Relaxed surfaces of GeCu2S2Te (Cc)

Miller indices refer to the conventional cell with roughly a = 6.8 Å, b = 11.7 Å, c = 6.8 Å, beta = 109.5°. A slab's termination, or an adsorbate's site, needn't be the most stable one. Unless it was free, the lattice is the bulk crystal's, which may come from another functional.

A (001) slab (8 Cu, 4 Ge, 8 S and 4 Te atoms), relaxed in r2SCAN with the first 12 atoms held:
24
Lattice="6.6883 0 0 -3.3442 5.8385 0 0 0 24.7891" pbc="T T F"
S 3.346 2.882 10.333
S -0.004 4.854 10.341
Te 0.06 1.065 10.384
Ge 2.141 4.673 10.962
Cu -1.245 3.136 11.244
Cu 2.508 0.947 11.253
S 2.249 0.985 13.544
S -1.089 2.957 13.536
Te 2.314 4.773 13.587
Ge 4.394 1.166 14.165
Cu 1.008 2.703 14.447
Cu -1.927 4.892 14.456
Te -2.193 4.782 6.892
S 4.436 0.982 7.247
S 1.089 2.915 7.229
Ge -0.066 1.064 7.737
Cu 3.25 2.784 7.984
Cu 0.15 4.87 7.981
S 1.159 3.048 16.711
S -2.003 4.924 16.719
Te 4.535 1.038 16.816
Cu 0.352 1.028 16.882
Cu 3.319 3.238 16.95
Ge -0.024 4.662 17.95

A (010) slab (8 Cu, 4 Ge, 8 S and 4 Te atoms), relaxed in r2SCAN:
24
Lattice="6.6883 0 0 -2.1821 6.406 0 0 0 24.0438" pbc="T T F"
Te 2.203 5.669 6.867
S 0.091 2.367 7.135
Cu 6.509 0.263 7.742
Ge 1.971 3.316 7.72
Cu 5.509 3.264 8.838
S 3.419 2.336 9.084
S -0.999 5.533 9.102
Cu 1.166 6.4 9.18
Te 0.114 2.354 10.945
Ge 4.46 6.135 10.88
S 2.306 5.546 11.026
Cu 2.569 3.244 11.061
Cu 3.66 0.041 12.983
S 3.397 2.343 13.018
Te -0.977 5.557 13.099
Ge 5.551 2.932 13.164
S 0.092 2.33 14.941
Cu 2.257 3.197 14.864
S 2.327 5.539 14.96
Cu 6.6 0.061 15.206
Ge 3.062 0.113 16.324
Cu 5.418 3.466 16.302
S -1 5.57 16.909
Te 3.294 2.466 17.177

A (110) slab (8 Cu, 4 Ge, 8 S and 4 Te atoms), relaxed in r2SCAN with the first 10 atoms held:
24
Lattice="6.7284 0 0 -1.0845 6.68 0 0 0 24.9054" pbc="T T F"
Te 4.359 4.114 10.356
Ge 1.794 4.665 10.531
Te 3.052 0.474 11.371
Cu 0.607 1.328 11.515
S 0.84 3.513 12.21
Cu 5.472 4.329 12.696
S 5.377 6.595 13.111
Cu 4.372 0.722 13.598
S 4.21 2.978 14.05
Cu 2.102 3.907 14.092
S 3.292 1.716 7.348
Cu 1.518 6.417 7.726
Cu 1.304 2.258 8.191
S 0.852 4.511 8.408
Cu 5.778 5.668 8.995
S 6.512 1.114 9.332
Ge 4.304 1.673 9.365
S 1.948 6.029 14.829
Ge 0.911 0.109 15.055
Te 1.008 2.519 16.028
Ge 5.157 3.053 16.104
Cu 4.286 0.103 16.469
Te 5.336 5.522 16.998
S 4.083 1.973 17.621

A (11-1) slab (12 Cu, 6 Ge, 12 S and 6 Te atoms), relaxed in r2SCAN with the first 12 atoms held:
36
Lattice="6.7284 0 0 2.2397 7.5051 0 0 0 27.8392" pbc="T T F"
Cu 0.967 1.958 12.111
Ge 1.714 5.352 12.084
S 3.057 1.055 12.383
Te 4.279 4.852 12.375
Ge 4.28 2.508 13.571
Cu 5.392 6.732 13.785
S 6.433 2.052 14.032
S 7.488 5.824 14.064
Cu 8.75 7.484 15.035
Cu 7.255 3.843 15.218
S 4.13 6.83 15.696
Te 2.972 3.163 15.755
Te 0.739 1.871 7.287
S 2.008 5.541 7.408
Ge 4.725 1.447 7.463
Cu 6.858 6.52 7.924
Ge 3.115 7.104 8.527
Cu 1.925 3.673 8.759
S 4.073 2.873 9.085
S 5.166 6.488 9.248
Cu 5.422 4.368 10.105
Cu 3.961 0.857 10.162
Te 6.382 0.152 10.807
S 7.521 3.8 10.757
Ge 2.834 0.867 17.027
Cu 4.222 4.994 17.119
S 6.339 4.073 17.266
Te 5.379 0.338 17.395
Ge 7.449 5.494 18.584
Cu 6.436 2.276 18.734
S 1.891 1.322 19.041
S 2.875 4.999 19.001
Cu 3.437 2.878 19.624
Cu 4.263 6.649 19.593
S 5.384 2.985 20.615
Te 6.048 5.371 20.832
